Relaxed structures: Mg2TaAlB8

One point defect at a time was put into Mg2TaAlB8: Al vacancy; Mg-on-Al antisite. The perfect cell has 48 atoms. Its lattice was held, and the atoms relaxed.

A neutral Al vacancy in Mg2TaAlB8 (P6/mmm), 48-atom cell, relaxed in r2SCAN (VASP):
{"group": "P6/mmm", "cell": {"a": 6.068, "c": 13.717}, "sites": [["Al", "3g", 0, 0.5, 0.5], ["B", "4h", "1/3", "2/3", 0.1241], ["B", "4h", "1/3", "2/3", 0.3833], ["B", "12o", 0.1663, 0.3327, 0.3872], ["B", "12o", 0.1666, 0.3332, 0.1244], ["Mg", "2e", 0, 0, 0.2634], ["Mg", "6i", 0, 0.5, 0.2589], ["Ta", "1a", 0, 0, 0], ["Ta", "3f", 0, 0.5, 0]]}

A neutral Al vacancy in Mg2TaAlB8 (P6/mmm), 48-atom cell, relaxed in PBEsol (VASP):
{"group": "P6/mmm", "cell": {"a": 6.065, "c": 13.68}, "sites": [["Al", "3g", 0, 0.5, 0.5], ["B", "4h", "1/3", "2/3", 0.1232], ["B", "4h", "1/3", "2/3", 0.3833], ["B", "12o", 0.1663, 0.3326, 0.3874], ["B", "12o", 0.1666, 0.3332, 0.1235], ["Mg", "2e", 0, 0, 0.2626], ["Mg", "6i", 0, 0.5, 0.2583], ["Ta", "1a", 0, 0, 0], ["Ta", "3f", 0, 0.5, 0]]}

A neutral Mg-on-Al antisite in Mg2TaAlB8 (P6/mmm), 48-atom cell, relaxed in r2SCAN (VASP):
{"group": "P6/mmm", "cell": {"a": 6.068, "c": 13.717}, "sites": [["Al", "3g", 0, 0.5, 0.5], ["B", "4h", "1/3", "2/3", 0.1243], ["B", "4h", "1/3", "2/3", 0.3829], ["B", "12o", 0.1666, 0.3331, 0.1241], ["B", "12o", 0.1677, 0.3355, 0.3837], ["Mg", "1b", 0, 0, 0.5], ["Mg", "2e", 0, 0, 0.2583], ["Mg", "6i", 0, 0.5, 0.2567], ["Ta", "1a", 0, 0, 0], ["Ta", "3f", 0, 0.5, 0]]}

A neutral Mg-on-Al antisite in Mg2TaAlB8 (P6/mmm), 48-atom cell, relaxed in PBEsol (VASP):
{"group": "P6/mmm", "cell": {"a": 6.065, "c": 13.68}, "sites": [["Al", "3g", 0, 0.5, 0.5], ["B", "4h", "1/3", "2/3", 0.1233], ["B", "4h", "1/3", "2/3", 0.3828], ["B", "12o", 0.1666, 0.3331, 0.1232], ["B", "12o", 0.1677, 0.3353, 0.3835], ["Mg", "1b", 0, 0, 0.5], ["Mg", "2e", 0, 0, 0.2576], ["Mg", "6i", 0, 0.5, 0.2562], ["Ta", "1a", 0, 0, 0], ["Ta", "3f", 0, 0.5, 0]]}
